Relaxed point defects in HgMg2Te3 (Imm2)

Each is one defect in a periodic cell, named by the atoms that it adds and removes. Nearby atoms may have rearranged, and its site needn't be the most stable one. Unless it was free, the lattice is the bulk crystal's, which may come from another functional.

One Te vacancy (Hg8Mg16Te23, charge -2), relaxed in r2SCAN+rVV10:
47
Lattice="9.1863 0 -6.4382 -9.1863 0 -6.4382 0 13.7192 0" pbc="T T T"
Mg 0.02 4.569 -12.791
Mg -0.02 9.147 -12.79
Te -2.159 4.794 -11.107
Te 2.15 8.917 -11.094
Mg 2.376 2.34 -9.768
Mg -2.251 2.408 -9.77
Mg 2.245 11.309 -9.769
Mg -2.381 11.372 -9.769
Hg 1.428 6.101 -8.571
Hg -1.441 7.63 -8.577
Te 0.064 2.275 -8.166
Te -0.069 11.44 -8.165
Te -4.543 2.348 -8.123
Te 4.672 2.44 -8.126
Te 4.475 6.804 -8.123
Te -4.48 6.92 -8.115
Te -4.674 11.275 -8.12
Te 4.538 11.373 -8.126
Hg 4.633 0.048 -6.6
Mg 0.204 4.592 -6.616
Mg -0.206 9.124 -6.612
Hg -4.621 13.669 -6.599
Mg -4.605 4.671 -6.491
Mg 4.601 9.048 -6.495
Hg 0.003 13.716 -6.458
Mg 4.832 4.693 -6.349
Mg -4.841 9.026 -6.339
Te -2.153 4.651 -5.058
Te 2.151 9.078 -5.053
Te 2.399 4.526 -4.895
Te -6.834 4.613 -4.861
Te 6.83 9.1 -4.865
Te -2.404 9.197 -4.895
Te -2.333 0.019 -4.833
Te 6.872 0.031 -4.828
Te -6.867 13.684 -4.83
Te 2.337 13.702 -4.837
Mg -2.251 2.405 -3.356
Mg 2.249 11.321 -3.351
Mg 2.327 2.297 -3.241
Hg 2.342 6.85 -3.168
Hg -2.341 6.872 -3.163
Mg -2.329 11.424 -3.239
Te 0.002 2.357 -1.686
Te -0.004 11.361 -1.684
Te 0.001 6.859 -1.579
Hg 0.004 0.001 -0.06

One Te vacancy (Hg8Mg16Te23, charge +1, atomic moments summing to 0.5 μB), relaxed in r2SCAN+rVV10:
47
Lattice="9.1863 0 -6.4382 -9.1863 0 -6.4382 0 13.7192 0" pbc="T T T"
Te 2.255 0.001 -11.266
Te -2.24 13.716 -11.258
Hg 3.262 6.857 -10.448
Hg -3.198 6.864 -10.344
Mg -2.306 2.234 -9.637
Mg 2.303 2.218 -9.622
Mg -2.31 11.483 -9.629
Mg 2.299 11.498 -9.628
Te -4.569 2.291 -8.081
Te -0.005 2.303 -8.081
Te 4.57 2.275 -8.072
Te -4.573 11.436 -8.071
Te -0.005 11.416 -8.081
Te 4.565 11.437 -8.078
Te -4.557 6.86 -7.86
Te 4.531 6.86 -7.889
Hg -4.605 0.01 -6.413
Hg 0.005 0 -6.416
Mg -4.655 4.483 -6.411
Mg 4.633 4.489 -6.438
Mg -4.65 9.238 -6.411
Mg 4.638 9.229 -6.436
Hg 4.626 13.713 -6.401
Mg -0.008 4.008 -5.975
Mg 0.004 9.714 -5.972
Te -6.964 4.376 -4.884
Te 6.935 4.406 -4.894
Te -6.959 9.338 -4.885
Te 6.942 9.319 -4.898
Te -2.306 0.002 -4.794
Te 2.313 -0.001 -4.794
Te -2.377 4.584 -4.793
Te 2.366 4.583 -4.803
Te -2.367 9.13 -4.8
Te 2.375 9.139 -4.795
Mg -2.353 2.282 -3.206
Mg 2.349 2.282 -3.211
Mg -2.36 11.435 -3.216
Mg 2.349 11.439 -3.203
Hg -2.32 6.86 -3.032
Hg 2.32 6.859 -3.048
Te -0.002 2.307 -1.737
Te -0.009 11.411 -1.743
Te 0.004 6.859 -1.492
Mg -0.006 4.497 -0.053
Mg 0 9.222 -0.057
Hg 0.009 13.716 -0.104

One Te vacancy (Hg8Mg16Te23, charge -1, atomic moments summing to 0.6 μB), relaxed in r2SCAN+rVV10:
47
Lattice="9.1863 0 -6.4382 -9.1863 0 -6.4382 0 13.7192 0" pbc="T T T"
Mg -0.002 4.572 -12.786
Mg -0.003 9.145 -12.789
Te -2.314 0.048 -11.245
Te 2.298 4.626 -11.216
Te -2.305 9.1 -11.223
Te 2.319 13.67 -11.245
Te -2.181 4.809 -11.073
Te 2.166 8.903 -11.062
Mg 2.368 2.305 -9.722
Mg -2.286 2.407 -9.715
Mg 2.277 11.312 -9.714
Mg -2.373 11.414 -9.72
Hg 1.469 6.5 -8.868
Hg -1.494 7.227 -8.871
Te 0.048 2.301 -8.146
Te -4.6 2.382 -8.1
Te 4.683 2.435 -8.113
Te 4.465 6.819 -8.087
Te -4.473 6.906 -8.069
Te -4.687 11.283 -8.108
Te 4.596 11.338 -8.106
Te -0.053 11.414 -8.142
Mg 0.187 4.683 -6.709
Mg -0.184 9.031 -6.709
Hg 4.658 0.029 -6.608
Hg -4.643 13.689 -6.602
Hg 0.005 0 -6.406
Mg -4.615 4.671 -6.416
Mg 4.612 9.045 -6.425
Mg 4.792 4.679 -6.338
Mg -4.8 9.047 -6.323
Te -2.139 4.636 -5.057
Te 2.139 9.087 -5.056
Te 2.344 4.574 -4.938
Te -2.344 9.142 -4.939
Te -2.349 0.007 -4.838
Te 2.359 13.711 -4.842
Mg 2.293 2.321 -3.269
Mg -2.238 2.383 -3.347
Mg 2.237 11.338 -3.346
Mg -2.295 11.394 -3.27
Hg -2.341 6.839 -3.184
Hg 2.347 6.879 -3.189
Te 0.002 2.357 -1.664
Te -0.004 11.362 -1.666
Te 0.002 6.858 -1.566
Hg 0.005 -0.001 -0.036

One Mg vacancy (Hg8Mg15Te24, charge -2), relaxed in r2SCAN+rVV10:
47
Lattice="9.1863 0 -6.4382 -9.1863 0 -6.4382 0 13.7192 0" pbc="T T T"
Te -2.25 0.017 -11.226
Te 2.257 0.017 -11.224
Mg -2.314 2.4 -9.719
Mg 2.315 2.4 -9.72
Hg -2.34 6.65 -9.721
Hg 2.353 6.639 -9.724
Mg -2.3 11.419 -9.681
Mg 2.291 11.417 -9.681
Te -4.595 2.363 -8.093
Te 0.001 2.355 -8.102
Te 4.596 2.369 -8.094
Te -4.592 11.405 -8.07
Te -0.005 11.408 -8.072
Te 4.583 11.408 -8.071
Te -4.599 6.851 -8.002
Te 0.003 6.866 -8.035
Te 4.604 6.852 -8.005
Hg -4.623 0.058 -6.439
Hg 0.006 0.055 -6.449
Hg 4.637 0.063 -6.443
Mg -0.008 4.597 -6.421
Mg -4.61 9.135 -6.42
Mg 0 9.134 -6.438
Mg 4.607 9.137 -6.422
Mg -4.675 4.579 -6.341
Mg 4.659 4.583 -6.34
Te -7.079 4.515 -5.017
Te 7.057 4.519 -5.013
Te -2.296 0.024 -4.77
Te 2.305 0.022 -4.773
Te -2.311 4.56 -4.845
Te 2.295 4.56 -4.845
Te -6.898 9.143 -4.836
Te 6.897 9.146 -4.839
Te -2.296 9.166 -4.846
Te 2.295 9.166 -4.845
Mg -2.201 2.329 -3.155
Mg 2.205 2.326 -3.158
Mg -2.289 11.42 -3.215
Mg 2.282 11.421 -3.215
Hg -2.136 6.872 -3.099
Hg 2.143 6.872 -3.095
Te -0.003 11.368 -1.619
Te 0.004 2.537 -1.529
Te -0.001 6.625 -1.381
Hg 0.007 0.145 -0.183
Mg 0.001 9.045 -0.034

One Mg vacancy (Hg8Mg15Te24, charge -1, atomic moments summing to 0.6 μB), relaxed in r2SCAN+rVV10:
47
Lattice="9.1863 0 -6.4382 -9.1863 0 -6.4382 0 13.7192 0" pbc="T T T"
Mg 0.001 9.082 -12.872
Te 2.279 0.008 -11.247
Te -2.263 13.715 -11.243
Mg 2.29 2.384 -9.759
Hg -2.278 6.712 -9.75
Hg 2.334 6.675 -9.776
Mg -2.263 2.353 -9.74
Mg -2.301 11.42 -9.663
Mg 2.299 11.421 -9.675
Te -4.545 2.364 -8.102
Te 0.014 2.355 -8.108
Te 4.553 2.359 -8.104
Te -4.587 11.404 -8.061
Te 0.001 11.409 -8.072
Te 4.574 11.412 -8.053
Te -4.566 6.823 -8.028
Te 0.015 6.857 -8.048
Te 4.571 6.858 -8.028
Hg 0.009 0.045 -6.45
Hg -4.587 0.052 -6.438
Hg 4.599 0.06 -6.429
Mg -0.011 4.589 -6.426
Mg 4.598 4.585 -6.398
Mg -4.584 9.127 -6.433
Mg -0.003 9.136 -6.44
Mg 4.574 9.135 -6.421
Mg -4.636 4.562 -6.343
Te -7.078 4.525 -5.067
Te 7.008 4.524 -5.045
Te -2.279 0.043 -4.75
Te -2.294 4.567 -4.823
Te 2.281 4.554 -4.825
Te -6.88 9.157 -4.85
Te -2.287 9.161 -4.834
Te 2.276 9.153 -4.821
Te 6.879 9.158 -4.848
Te 2.284 0.046 -4.738
Mg -2.306 11.428 -3.208
Mg 2.291 11.428 -3.204
Mg -2.244 2.346 -3.13
Mg 2.235 2.345 -3.107
Hg 2.19 6.849 -3.091
Hg -2.166 6.873 -3.087
Te -0.008 11.363 -1.624
Te -0.02 2.508 -1.471
Te 0 6.666 -1.364
Hg 0.01 0.083 -0.148

One interstitial Te atom (Hg8Mg16Te25, charge -2), loosely relaxed in r2SCAN+rVV10:
49
Lattice="9.1863 0 -6.4382 -9.1863 0 -6.4382 0 13.7192 0" pbc="T T T"
Mg -0.093 4.7 -12.721
Mg -2.62 11.298 -9.925
Hg 2.291 6.763 -9.827
Mg 2.298 11.273 -9.729
Mg 2.296 2.156 -9.571
Mg -2.271 2.269 -9.64
Hg -2.31 6.899 -9.538
Te -0.304 10.936 -8.689
Te 4.894 10.912 -8.679
Te -0.009 2.285 -8.061
Te 4.596 2.29 -8.057
Te 0.079 6.72 -8.056
Te 4.515 6.723 -8.068
Te -4.657 6.881 -7.992
Te -4.631 11.39 -8.034
Te -4.421 2.494 -7.897
Te 2.277 12.423 -7.18
Mg 4.499 9.135 -6.707
Mg 0.098 9.152 -6.72
Hg -4.588 0.055 -6.472
Mg 0.03 4.485 -6.418
Mg 4.557 4.493 -6.417
Mg 9.094 9.15 -6.403
Mg -4.502 9.151 -6.403
Mg -4.503 4.699 -6.275
Hg 4.392 0.025 -6.132
Hg 0.238 0.1 -6.057
Te -2.089 9.01 -5.047
Te 6.686 8.998 -5.034
Te -6.891 9.057 -5.008
Te 2.299 9.414 -4.954
Te -6.893 4.375 -4.888
Te -2.243 0.011 -4.813
Te 6.841 0 -4.829
Te -2.211 4.572 -4.769
Te 2.293 4.644 -4.786
Te 6.803 4.561 -4.775
Te -6.883 13.649 -4.827
Te 2.321 0.518 -3.958
Mg -1.987 11.302 -3.486
Hg 2.306 7.139 -3.405
Mg -2.332 2.281 -3.195
Mg 2.293 11.649 -3.171
Hg -2.275 6.919 -3.102
Mg 2.292 2.824 -2.671
Te 0.07 6.885 -1.558
Te 0.031 11.385 -1.602
Te -0.175 2.488 -1.46
Hg 0.01 0.043 -0.033

One interstitial Te atom (Hg8Mg16Te25, charge -1, atomic moments summing to 0.6 μB), relaxed in r2SCAN+rVV10:
49
Lattice="9.1863 0 -6.4382 -9.1863 0 -6.4382 0 13.7192 0" pbc="T T T"
Hg -0.084 0.003 -12.751
Mg -0.054 4.631 -12.817
Mg 0.047 9.186 -12.783
Te -2.316 4.552 -11.244
Te 2.271 13.686 -11.187
Mg -2.66 11.513 -9.98
Hg 2.329 6.812 -9.753
Mg -2.313 2.245 -9.677
Mg 2.424 11.298 -9.733
Mg 2.283 2.277 -9.618
Hg -2.159 6.882 -9.608
Te -0.32 10.609 -9.015
Te 4.884 11.156 -8.349
Te -0.033 2.362 -8.079
Te 4.623 6.757 -8.08
Te 4.519 2.291 -8.025
Te -4.48 6.83 -7.986
Te 0.138 6.813 -7.969
Te -4.596 11.441 -8.035
Te -4.473 2.442 -7.939
Te 1.445 12.078 -7.184
Mg 4.544 9.073 -6.593
Mg 0.218 9.296 -6.604
Hg 4.1 13.446 -6.647
Mg -4.383 9.143 -6.493
Hg -4.664 0.067 -6.438
Mg 0.032 4.55 -6.397
Mg 4.589 4.528 -6.398
Mg -4.492 4.643 -6.282
Hg 0.056 0.475 -5.95
Te 6.634 0.1 -4.986
Te -6.697 9.079 -4.998
Te 6.787 9.069 -4.995
Te -2.053 9.158 -4.992
Te -6.892 4.47 -4.899
Te 2.313 4.62 -4.798
Te 2.39 9.23 -4.811
Te -2.37 0.051 -4.705
Te -2.207 4.568 -4.748
Te 2.38 0.352 -4.271
Mg -2.014 11.367 -3.338
Hg -2.178 6.956 -3.17
Hg 2.402 6.973 -3.196
Mg 2.31 11.537 -3.179
Mg -2.357 2.325 -3.1
Mg 2.31 2.654 -2.85
Te 0.084 11.414 -1.557
Te -0.081 2.376 -1.512
Te 0.092 6.914 -1.514

One interstitial Mg atom (Hg8Mg17Te24, charge +2), relaxed in r2SCAN+rVV10:
49
Lattice="9.1863 0 -6.4382 -9.1863 0 -6.4382 0 13.7192 0" pbc="T T T"
Mg -0.031 4.552 -12.842
Te -2.281 9.172 -11.255
Te 2.273 0.005 -11.239
Te -2.238 13.698 -11.229
Hg -2.346 6.812 -9.698
Mg -2.317 2.271 -9.638
Mg 2.242 2.26 -9.636
Hg 2.141 6.648 -9.572
Mg 4.568 9.058 -9.623
Mg -2.34 11.424 -9.635
Mg 2.195 11.494 -9.636
Te -4.612 2.333 -8.09
Te 4.574 2.315 -8.122
Te -0.033 2.357 -8.08
Te -0.061 11.402 -8.055
Te 4.562 11.362 -8.063
Te -4.624 11.475 -8.084
Te -4.608 6.842 -8.019
Te -0.098 6.864 -7.955
Te 4.584 6.856 -7.956
Mg -4.628 9.188 -6.593
Hg -0.05 0.048 -6.499
Hg -4.61 0.068 -6.423
Mg 4.57 4.466 -6.384
Mg -4.619 4.56 -6.445
Mg -0.032 4.554 -6.402
Mg 0.018 9.175 -6.446
Mg 9.123 9.177 -6.447
Mg 4.568 9.167 -6.263
Hg 4.577 0.345 -6.149
Te -6.903 4.491 -4.864
Te -2.342 4.499 -4.857
Te 2.271 4.512 -4.87
Te 6.863 4.507 -4.861
Te -2.306 0.014 -4.804
Te -6.872 9.14 -4.819
Te -2.366 9.159 -4.828
Te 2.234 9.168 -4.813
Te 2.204 13.7 -4.788
Hg 2.319 6.806 -3.255
Mg -2.278 2.265 -3.195
Mg 2.279 2.28 -3.205
Hg -2.152 6.686 -3.164
Mg 2.282 11.423 -3.199
Mg -2.257 11.509 -3.193
Te -0.002 2.355 -1.641
Te 0.003 11.403 -1.62
Te 0.065 6.865 -1.515
Hg 0.027 0.046 -0.059

One interstitial Mg atom (Hg8Mg17Te24, charge +1, atomic moments summing to 0.6 μB), loosely relaxed in r2SCAN+rVV10:
49
Lattice="9.1863 0 -6.4382 -9.1863 0 -6.4382 0 13.7192 0" pbc="T T T"
Mg 0.025 4.521 -12.807
Mg -0.001 9.18 -12.822
Te -2.274 9.164 -11.255
Te 2.29 0.004 -11.25
Te -2.225 13.699 -11.243
Mg -2.324 2.286 -9.669
Hg -2.347 6.8 -9.692
Mg 2.276 2.256 -9.649
Mg 4.608 8.973 -9.64
Mg -2.306 11.421 -9.65
Mg 2.237 11.502 -9.627
Hg 2.015 6.622 -9.503
Te -4.631 11.519 -8.165
Te -4.63 2.326 -8.138
Te 4.575 2.299 -8.09
Te -0.024 2.351 -8.13
Te -0.037 11.396 -8.062
Te -4.603 6.861 -8.022
Te 4.527 6.867 -7.953
Te 4.573 11.347 -8.025
Te -0.216 6.861 -7.843
Mg -4.634 9.25 -6.638
Hg -4.594 0.067 -6.451
Hg -0.071 0.059 -6.526
Mg -4.612 4.55 -6.472
Mg -0.066 4.508 -6.391
Mg 4.56 4.515 -6.41
Mg -0.035 9.188 -6.394
Hg 4.575 0.299 -6.155
Mg 4.551 9.118 -6.241
Te -2.364 4.426 -4.908
Te -6.861 4.466 -4.85
Te 2.264 4.521 -4.882
Te 6.865 4.514 -4.889
Te -2.422 9.29 -4.89
Te -2.314 0.024 -4.807
Te -6.821 9.186 -4.814
Te 2.211 9.167 -4.797
Te 2.179 13.702 -4.809
Mg -2.311 2.279 -3.217
Mg 2.257 2.289 -3.233
Hg 2.311 6.799 -3.227
Mg 2.237 11.431 -3.211
Mg -2.279 11.527 -3.194
Hg -2.021 6.681 -3.12
Te -0.021 2.358 -1.663
Te -0.019 11.391 -1.612
Te 0.23 6.86 -1.347
Hg 0.042 0.053 -0.08

One interstitial Hg atom (Hg9Mg16Te24, charge +2), relaxed in r2SCAN+rVV10:
49
Lattice="9.1863 0 -6.4382 -9.1863 0 -6.4382 0 13.7192 0" pbc="T T T"
Mg 0.005 4.609 -12.797
Mg 0.007 9.057 -12.801
Te 2.291 4.537 -11.251
Te 2.057 13.695 -11.28
Te -2.243 13.691 -11.164
Mg -2.293 2.315 -9.661
Mg 2.206 2.308 -9.652
Hg -2.313 6.82 -9.67
Mg -2.309 11.344 -9.661
Mg 2.212 11.362 -9.658
Hg 2.272 6.85 -9.609
Te 4.597 2.239 -8.085
Te -4.591 2.409 -8.075
Te -4.601 11.242 -8.068
Te -0.037 11.268 -8.061
Te 4.581 11.432 -8.078
Te -0.036 2.384 -8.046
Te -4.589 6.811 -8.011
Te -0.034 6.832 -8.012
Te 4.597 6.843 -8.03
Hg -4.576 13.687 -6.859
Hg 0.376 13.678 -6.801
Mg -0.023 4.611 -6.361
Mg 4.585 4.595 -6.447
Mg -4.591 9.023 -6.354
Mg -0.008 9.054 -6.361
Mg 4.595 9.082 -6.431
Mg -4.603 4.607 -6.339
Hg 4.602 13.701 -6.267
Te 2.309 4.517 -4.884
Te 6.86 4.514 -4.88
Te 2.317 9.14 -4.871
Te 6.872 9.138 -4.869
Te -2.31 4.548 -4.817
Te -6.883 9.14 -4.828
Te -2.302 9.137 -4.826
Te -2.069 13.698 -4.846
Te 2.256 13.688 -4.725
Hg -4.601 13.701 -3.729
Mg -2.21 2.315 -3.223
Mg 2.299 2.317 -3.227
Hg 2.33 6.821 -3.236
Hg -2.255 6.852 -3.159
Mg 2.294 11.343 -3.22
Mg -2.234 11.364 -3.224
Te 0.036 2.391 -1.619
Te 0.05 6.831 -1.571
Te 0.016 11.269 -1.631
Hg -0.366 13.688 -0.377

Te in place of one Mg atom (Hg8Mg15Te25, charge +2), loosely relaxed in r2SCAN+rVV10:
48
Lattice="9.1863 0 -6.4382 -9.1863 0 -6.4382 0 13.7192 0" pbc="T T T"
Mg 0 9.183 -12.818
Hg 0.001 13.519 -12.737
Te 2.442 4.576 -11.157
Te -2.456 4.591 -11.149
Mg -2.267 2.208 -9.614
Mg 2.266 2.201 -9.612
Hg 2.283 7.045 -9.577
Hg -2.277 7.068 -9.559
Mg -2.298 11.436 -9.642
Mg 2.288 11.437 -9.64
Te -4.564 2.296 -8.076
Te -0.001 2.306 -8.061
Te 4.566 2.293 -8.077
Te -4.584 11.387 -8.085
Te -0.006 11.386 -8.091
Te 4.574 11.377 -8.084
Te 0.006 6.847 -7.972
Te -4.591 6.865 -7.974
Te 4.593 6.861 -7.981
Mg -4.528 4.536 -6.489
Mg 4.523 4.534 -6.49
Hg -4.527 13.671 -6.451
Hg 0.003 13.68 -6.462
Hg 4.542 13.666 -6.454
Mg -0.009 4.536 -6.431
Te 9.174 4.549 -6.445
Mg -4.569 9.181 -6.423
Mg 0.008 9.167 -6.434
Mg 4.561 9.17 -6.423
Te -2.294 4.544 -4.854
Te 2.282 4.53 -4.863
Te -6.874 9.211 -4.882
Te -2.276 9.223 -4.86
Te 6.871 9.213 -4.885
Te -2.264 0.009 -4.777
Te 2.27 0.007 -4.784
Te 2.279 9.214 -4.845
Te -6.84 13.706 -4.813
Te 6.846 13.709 -4.808
Mg -2.388 2.301 -3.251
Mg 2.39 2.296 -3.25
Hg -2.448 6.896 -3.332
Hg 2.46 6.872 -3.335
Mg -2.321 11.449 -3.194
Mg 2.31 11.452 -3.193
Te 0.001 2.119 -1.723
Te 0.003 6.94 -1.715
Te -0.006 11.358 -1.663

Te in place of one Mg atom (Hg8Mg15Te25, charge +1, atomic moments summing to 0.6 μB), loosely relaxed in r2SCAN+rVV10:
48
Lattice="9.1863 0 -6.4382 -9.1863 0 -6.4382 0 13.7192 0" pbc="T T T"
Mg 0.011 9.142 -12.786
Hg 0.041 13.509 -12.719
Te 2.297 9.184 -11.251
Te -2.314 0.006 -11.23
Te 2.363 0.001 -11.197
Te -2.523 4.627 -11.017
Hg 2.352 6.817 -9.69
Mg -2.229 2.232 -9.59
Mg 2.32 2.307 -9.636
Mg -2.287 11.443 -9.641
Mg 2.3 11.431 -9.619
Hg -2.252 7.082 -9.446
Te -4.533 2.316 -8.056
Te 4.623 2.324 -8.065
Te -4.593 11.393 -8.101
Te 0.001 11.413 -8.075
Te 4.604 11.376 -8.077
Te 0.049 2.322 -8.049
Te 0.084 6.868 -7.962
Te 4.616 6.852 -7.988
Te -4.599 6.872 -7.917
Te 8.645 4.524 -6.803
Hg -4.567 13.685 -6.469
Hg 4.58 13.691 -6.473
Mg -4.604 4.535 -6.398
Mg -0.047 4.563 -6.424
Mg 4.561 4.553 -6.429
Mg -4.634 9.21 -6.409
Mg 0.015 9.179 -6.432
Mg 4.583 9.157 -6.425
Hg 0.007 13.714 -6.43
Te -6.929 4.527 -4.874
Te 2.263 4.526 -4.872
Te 2.299 9.217 -4.852
Te -2.302 9.251 -4.905
Te -2.312 4.553 -4.826
Te 6.875 9.194 -4.848
Te -2.293 13.715 -4.798
Te 2.313 13.715 -4.796
Mg 2.437 2.292 -3.255
Hg -2.383 6.946 -3.317
Hg 2.518 6.858 -3.345
Mg -2.316 2.279 -3.243
Mg -2.297 11.445 -3.2
Mg 2.295 11.448 -3.193
Te 0.066 1.987 -1.789
Te 0.052 7.016 -1.766
Te -0.002 11.326 -1.631

Mg in place of one Te atom (Hg8Mg17Te23, charge +2), relaxed in r2SCAN+rVV10:
48
Lattice="9.1863 0 -6.4382 -9.1863 0 -6.4382 0 13.7192 0" pbc="T T T"
Mg -0.001 4.586 -12.804
Mg 0 9.106 -12.829
Te -2.265 4.544 -11.197
Te 2.248 4.532 -11.176
Te -2.305 13.639 -11.159
Te 2.312 13.652 -11.153
Mg -2.787 2.275 -9.81
Mg 2.694 2.272 -9.736
Mg -0.004 0.009 -9.597
Hg -2.359 6.884 -9.57
Hg 2.364 6.887 -9.571
Mg -2.328 11.251 -9.552
Mg 2.327 11.253 -9.561
Te -4.686 11.365 -8.08
Te 4.685 11.385 -8.091
Te -4.633 6.856 -7.95
Te 0 6.877 -7.999
Te 4.637 6.878 -7.956
Te 0.002 11.453 -8.009
Te -4.711 2.286 -7.907
Te 4.705 2.296 -7.921
Hg 0.073 1.172 -7.123
Hg -4.16 13.586 -6.513
Hg 4.156 13.606 -6.521
Mg -4.653 4.603 -6.352
Mg 4.638 4.619 -6.372
Mg -4.589 9.148 -6.385
Mg -0.002 9.155 -6.393
Mg 4.597 9.17 -6.39
Mg -0.009 4.97 -6.064
Te -1.973 0.084 -4.904
Te 1.998 0.07 -4.864
Te -2.359 4.512 -4.785
Te 2.348 4.503 -4.799
Te -6.888 9.12 -4.846
Te 6.89 9.12 -4.84
Te -2.29 9.22 -4.835
Te 2.295 9.216 -4.843
Mg -2.215 11.533 -3.282
Mg 2.214 11.507 -3.263
Mg -2.278 2.226 -3.188
Mg 2.272 2.235 -3.171
Hg -2.28 6.909 -3.196
Hg 2.304 6.901 -3.211
Te -0.007 2.376 -1.592
Te 0.012 6.838 -1.554
Te -0.007 11.361 -1.592
Hg 0.015 0.016 -0.144

Mg in place of one Te atom (Hg8Mg17Te23, charge +4), relaxed in r2SCAN+rVV10:
48
Lattice="9.1863 0 -6.4382 -9.1863 0 -6.4382 0 13.7192 0" pbc="T T T"
Hg 0 13.712 -12.699
Mg -2.865 2.406 -10.168
Mg 2.822 2.393 -10.134
Mg 2.311 11.376 -9.761
Hg -2.356 7.005 -9.675
Hg 2.378 7.006 -9.703
Mg -2.304 11.385 -9.743
Te 0.013 6.908 -8.185
Te -4.575 11.285 -8.19
Te 4.589 11.275 -8.218
Te 0.011 11.526 -8.245
Te -4.589 2.44 -8.072
Te 4.598 2.413 -8.084
Te -4.644 6.957 -8.134
Te 4.638 6.973 -8.126
Hg 4.91 13.637 -6.93
Hg -4.909 13.664 -6.937
Mg 0.009 9.216 -6.665
Mg -4.647 4.762 -6.505
Mg 4.608 4.752 -6.537
Mg -4.571 9.132 -6.426
Mg 4.595 9.149 -6.417
Mg 0.043 13.338 -6.292
Mg -0.028 5.215 -6.087
Te 2.335 4.535 -4.963
Te 6.885 4.715 -4.961
Te -6.906 9.213 -4.988
Te -2.217 9.21 -5.014
Te 2.235 9.233 -5.009
Te 6.924 9.217 -4.969
Te -2.362 0.068 -4.931
Te 2.403 0.07 -4.88
Te -2.376 4.557 -4.934
Te -6.932 4.692 -4.941
Te -6.797 13.699 -4.854
Te 6.796 13.7 -4.848
Hg -2.304 6.935 -3.353
Hg 2.332 6.924 -3.411
Hg 0.001 0.051 -3.3
Mg -2.322 11.368 -3.335
Mg 2.33 11.363 -3.291
Mg -2.308 2.405 -3.234
Mg 2.304 2.431 -3.201
Te 0.024 6.874 -1.786
Te -0.007 2.37 -1.58
Te -0.009 11.408 -1.643
Mg 0.003 8.996 -0.054
Mg -0.019 4.772 -0.038

Mg in place of one Te atom (Hg8Mg17Te23, charge -2), loosely relaxed in r2SCAN+rVV10:
48
Lattice="9.1863 0 -6.4382 -9.1863 0 -6.4382 0 13.7192 0" pbc="T T T"
Mg 0.006 9.102 -12.744
Te -2.315 13.634 -11.231
Te 2.322 13.636 -11.232
Te -2.246 8.906 -11.147
Te 2.242 8.9 -11.125
Mg -2.296 2.271 -9.733
Mg 2.306 2.271 -9.733
Mg 0.005 5.301 -9.694
Mg -2.327 11.245 -9.719
Mg 2.302 11.252 -9.712
Hg -1.529 7.328 -8.154
Te -4.611 2.376 -8.133
Te 4.616 2.374 -8.129
Te 0.008 2.517 -8.121
Te -4.529 6.884 -8.124
Te 4.518 6.871 -8.134
Hg 1.524 7.342 -8.106
Te -4.606 11.318 -8.052
Te 4.592 11.309 -8.058
Te -0.02 11.408 -8.149
Mg 0.004 5.023 -6.742
Hg 0.002 0.065 -6.635
Mg -4.635 4.686 -6.481
Mg 4.631 4.684 -6.477
Mg -0.001 9.171 -6.53
Hg -4.577 13.716 -6.537
Hg 4.599 13.706 -6.544
Mg -4.721 9.028 -6.35
Mg 4.712 9.017 -6.359
Hg -9.181 13.627 -6.434
Te -2.238 4.63 -5.009
Te 2.236 4.637 -5
Te -6.979 4.514 -4.929
Te 6.98 4.518 -4.929
Te -2.301 9.216 -4.88
Te 2.3 9.227 -4.874
Te -2.295 0.002 -4.835
Te 2.302 0.008 -4.85
Mg -2.31 2.358 -3.367
Mg 2.312 2.357 -3.366
Hg -2.311 6.885 -3.175
Hg 2.307 6.898 -3.174
Mg -2.316 11.43 -3.216
Mg 2.309 11.445 -3.217
Te 0.001 2.167 -1.803
Te -0.001 6.836 -1.576
Te -0.002 11.305 -1.641
Mg 0 4.399 -0.204

Mg in place of one Te atom (Hg8Mg17Te23, charge -4), loosely relaxed in r2SCAN+rVV10:
48
Lattice="9.1863 0 -6.4382 -9.1863 0 -6.4382 0 13.7192 0" pbc="T T T"
Hg 0.009 0.175 -12.673
Te -2.192 0.331 -10.834
Te 2.187 0.336 -10.806
Hg -2.187 6.986 -9.661
Hg 2.238 6.972 -9.635
Mg -2.234 11.494 -9.649
Mg 2.244 11.493 -9.642
Mg -2.14 2.784 -9.259
Mg 2.182 2.828 -9.262
Mg 0.031 0.766 -8.756
Te -4.539 11.227 -8.187
Te 4.536 11.168 -8.164
Te 4.669 2.312 -8.06
Te -4.67 2.384 -8.15
Te 4.581 6.798 -8.011
Te -4.536 6.872 -8.023
Te 0.003 11.469 -8.026
Te 0.008 6.745 -7.941
Mg 0.044 3.717 -7.273
Mg -4.531 4.547 -6.491
Mg 0.018 9.139 -6.486
Mg 4.528 4.502 -6.429
Mg -4.497 9.136 -6.417
Mg 4.523 9.069 -6.413
Hg -4.95 13.609 -6.419
Hg 4.906 13.512 -6.349
Hg -0.203 1.155 -6.139
Te -2.1 4.31 -5.168
Te 2.074 4.365 -5.137
Te -6.855 4.678 -4.941
Te 6.873 4.664 -4.914
Te -6.866 9.276 -4.917
Te 6.898 9.28 -4.932
Te -2.221 9.09 -4.817
Te 2.256 9.09 -4.82
Te 2.343 13.581 -4.81
Te -2.474 13.555 -4.682
Mg 2.322 2.184 -3.364
Hg -2.338 6.5 -3.399
Mg -2.329 2.194 -3.291
Hg 2.325 6.525 -3.314
Mg 2.298 11.398 -3.203
Mg -2.276 11.339 -3.136
Te 0.017 2.34 -1.687
Te -0.029 6.888 -1.621
Te 0.024 11.51 -1.505
Mg 0.001 4.612 -0.047
Mg 0.022 9.155 -0.04
